Relaxed structures: W on CdZnTe2(110)

The contact is strained to fit the semiconductor's face, in one or more orientations, and the learned potential PET-MAD chose the terminations. DFT then relaxed each cell, with the semiconductor's middle held.

A periodic cell with two interfaces (Cd18Te43W72Zn20), relaxed in r2SCAN:
153
Lattice="4.4678 6.3763 0 -8.9355 6.3763 0 4.7342 -1.7883 42.9783" pbc="T T T"
Zn -4.468 6.376 1.117
Zn 0 6.376 1.117
Zn 4.468 6.376 1.117
Te -6.702 7.841 1.117
Te -2.234 7.841 1.117
Te 2.234 7.841 1.117
Cd -2.234 3.188 3.351
Cd 2.234 3.188 3.351
Te -4.468 4.912 3.351
Te 0 4.912 3.351
Cd -2.234 9.564 3.351
Te -4.468 11.288 3.351
Zn -4.468 6.376 5.585
Zn 0 6.376 5.585
Zn 4.468 6.376 5.585
Te -6.702 7.841 5.585
Te -2.234 7.841 5.585
Te 2.234 7.841 5.585
Cd -2.215 3.218 7.797
Te -4.471 4.913 7.795
Te 0.03 4.903 7.762
Te 4.434 4.917 7.809
Cd -2.265 9.591 7.805
Cd 2.234 3.095 7.943
Zn -4.596 6.575 9.875
Zn 0.048 6.354 10.019
Zn 4.571 6.448 10.047
Te -2.209 7.804 10.018
Te 2.231 7.835 9.988
Te 2.214 1.585 10.276
Cd -2.409 9.996 11.698
Cd -2.208 3.574 11.771
Te 0.354 4.511 11.838
Te 4.037 4.714 11.999
Te -4.513 5.064 12.183
Cd 0.972 5.022 14.502
Te 0.4 1.145 14.673
Zn 3.72 5.052 14.67
Te -1.433 6.888 14.711
Te -5.444 8.428 14.733
Zn -4.46 5.593 14.779
Te -2.125 3.326 14.892
Te -2.461 10.167 14.883
W 1.713 2.308 16.895
W 4.643 3.367 16.934
W -2.731 5.529 16.881
W 5.435 5.994 16.938
W 3.185 7.635 16.924
W -0.479 3.91 17.036
W 2.388 4.999 16.963
W 0.204 6.573 16.965
W -4.957 7.048 17.018
W -2.017 8.221 17.023
W 0.94 9.204 17.093
W -1.213 10.836 17.1
W 2.441 0.203 19.174
W 0.203 1.77 19.159
W 3.192 2.851 19.183
W -2.025 3.369 19.192
W 0.969 4.435 19.199
W -4.227 4.975 19.248
W 3.951 5.507 19.157
W -1.273 6.029 19.177
W 1.701 7.087 19.208
W -3.5 7.628 19.183
W -0.544 8.673 19.232
W -2.764 10.3 19.223
W 1.702 2.308 21.414
W 4.677 3.375 21.412
W -0.524 3.904 21.435
W 2.45 4.969 21.432
W -2.754 5.499 21.43
W 5.424 6.037 21.422
W 0.221 6.553 21.433
W -4.996 7.096 21.434
W 3.197 7.623 21.41
W -2.016 8.149 21.442
W -1.273 10.816 21.43
W 0.967 9.21 21.452
W 2.449 0.182 23.657
W 0.205 1.78 23.67
W 3.186 2.839 23.655
W -2.014 3.368 23.671
W 0.954 4.433 23.666
W -4.238 4.96 23.678
W 3.931 5.502 23.653
W -1.268 6.024 23.692
W 1.704 7.091 23.686
W -3.504 7.621 23.658
W -0.521 8.684 23.672
W -2.761 10.279 23.657
W 4.675 3.372 25.829
W 3.934 0.697 25.892
W 1.705 2.312 25.886
W -0.505 3.913 25.938
W 2.44 4.983 25.91
W -2.777 5.484 25.895
W 5.43 6.042 25.896
W 0.215 6.564 25.927
W 3.211 7.638 25.903
W -2.012 8.142 25.922
W 0.943 9.198 25.945
W -1.271 10.796 25.889
W 3.211 2.845 28.007
W 6.142 3.877 28.012
W 2.463 0.148 28.077
W -2.009 3.368 28.113
W 0.946 4.453 28.143
W -4.217 4.972 28.15
W 3.938 5.444 28.051
W -3.517 7.677 28.064
W 0.216 1.772 28.208
W -1.331 6.026 28.152
W 1.758 7.106 28.169
W -0.512 8.698 28.172
Te 2.179 1.853 30.248
Zn 4.506 3.741 30.179
Zn -0.651 3.536 30.329
Te 7.356 4.54 30.264
Te 0.264 6.373 30.327
Te -3.093 6.427 30.4
Te 3.56 6.732 30.392
Zn 1.206 9.692 30.372
Cd -1.999 7.824 32.825
Te 4.752 3.262 32.866
Te 0.167 3.32 33.009
Te 0.376 9.355 32.962
Cd 2.65 7.761 33.182
Cd 2.456 1.728 33.272
Te 2.539 -0.34 35.116
Zn -4.144 4.543 35.144
Te -2.029 6.136 35.103
Zn 4.776 4.59 35.188
Te 2.502 5.954 35.231
Zn 0.148 4.665 35.261
Cd 2.5 1.4 37.394
Te 0.266 3.123 37.394
Te 4.734 3.123 37.394
Cd -1.967 7.776 37.394
Cd 2.5 7.776 37.394
Te 0.266 9.5 37.394
Zn -4.201 4.588 39.628
Zn 0.266 4.588 39.628
Zn 4.734 4.588 39.628
Te -1.967 6.053 39.628
Te 2.5 6.053 39.628
Te 6.968 6.053 39.628
Cd 2.5 1.4 41.861
Te 0.266 3.123 41.861
Te 4.734 3.123 41.861
Cd -1.967 7.776 41.861
Cd 2.5 7.776 41.861
Te 0.266 9.5 41.861

A periodic cell with two interfaces (Cd12Te28W48Zn14), relaxed in r2SCAN:
102
Lattice="4.4678 6.3763 0 -4.4678 6.3763 0 0.0165 -1.5998 43.0131" pbc="T T T"
Zn 0 0 1.117
Zn 0 6.376 1.117
Te -2.234 7.841 1.117
Te 2.234 7.841 1.117
Cd -2.234 3.188 3.351
Cd 2.234 3.188 3.351
Te 0 4.912 3.351
Te 0 11.288 3.351
Zn 0 0 5.585
Zn 0 6.376 5.585
Te -2.234 7.841 5.585
Te 2.234 7.841 5.585
Cd 2.24 3.226 7.787
Te -0.024 4.91 7.804
Te 0.037 11.286 7.804
Cd -2.227 3.141 7.859
Zn 0.08 0.007 10.016
Zn -0.06 6.383 10.017
Te 2.244 7.724 10.044
Te -2.223 7.925 10.052
Cd 2.248 3.562 11.998
Te -0.18 4.917 12.219
Te 0.208 11.294 12.217
Cd -2.22 2.885 12.378
Te -0.556 1.691 14.775
Zn -3.614 5.272 14.826
Zn -0.83 5.273 14.827
Te 0.58 8.067 14.776
Te 2.246 3.554 14.965
W 0.006 3.448 16.954
W -2.222 5.071 17.019
W 2.246 8.252 17.035
W 0.019 9.824 16.954
W 0.022 0.283 17.076
W 2.246 5.1 17.139
W 0.002 6.659 17.076
W -2.222 8.2 17.104
W 0.011 1.89 19.245
W -2.222 3.463 19.231
W 2.246 3.478 19.238
W 0.014 8.267 19.246
W 0.008 5.059 19.266
W -2.222 6.642 19.281
W 2.246 6.681 19.275
W 0.017 11.435 19.265
W 0.013 0.288 21.498
W 0.014 3.474 21.486
W -2.221 5.068 21.503
W 2.246 5.072 21.506
W 0.012 6.664 21.498
W -2.222 8.256 21.495
W 2.246 8.263 21.492
W 0.01 9.85 21.486
W 0.011 1.882 23.747
W -2.221 3.474 23.727
W 2.246 3.473 23.73
W 0.011 5.071 23.737
W -2.222 6.672 23.74
W 2.246 6.661 23.742
W 0.013 8.258 23.747
W 0.013 11.447 23.737
W 2.246 5.052 25.949
W 0.015 0.295 25.987
W 0.017 3.464 25.97
W -2.222 5.086 25.955
W 0.01 6.671 25.987
W -2.221 8.249 26.006
W 2.246 8.259 25.999
W 0.007 9.84 25.97
W -2.221 3.51 28.094
W 2.246 6.609 28.128
W 2.246 3.476 28.219
W 0.021 5.065 28.157
W -2.221 6.658 28.201
W 0.004 11.442 28.156
W 0.017 1.859 28.279
W 0.007 8.235 28.279
Te 2.247 8.339 30.27
Zn 0.855 3.672 30.411
Zn -0.829 10.048 30.41
Te 0.582 0.094 30.46
Te -0.558 6.47 30.46
Cd -2.221 7.669 32.861
Te 0.2 3.321 33.018
Te -0.175 9.698 33.019
Cd -2.221 1.963 33.24
Zn 0.063 4.791 35.217
Te -2.219 6.163 35.218
Te 2.249 6.306 35.167
Zn -0.033 11.168 35.217
Te 0.016 3.312 37.428
Cd -2.217 7.965 37.428
Cd 2.25 7.965 37.428
Te 0.016 9.688 37.428
Zn 0.016 4.776 39.662
Te -2.217 6.241 39.662
Te 2.25 6.241 39.662
Zn 0.016 11.153 39.662
Te 0.016 3.312 41.896
Cd -2.217 7.965 41.896
Cd 2.25 7.965 41.896
Te 0.016 9.688 41.896
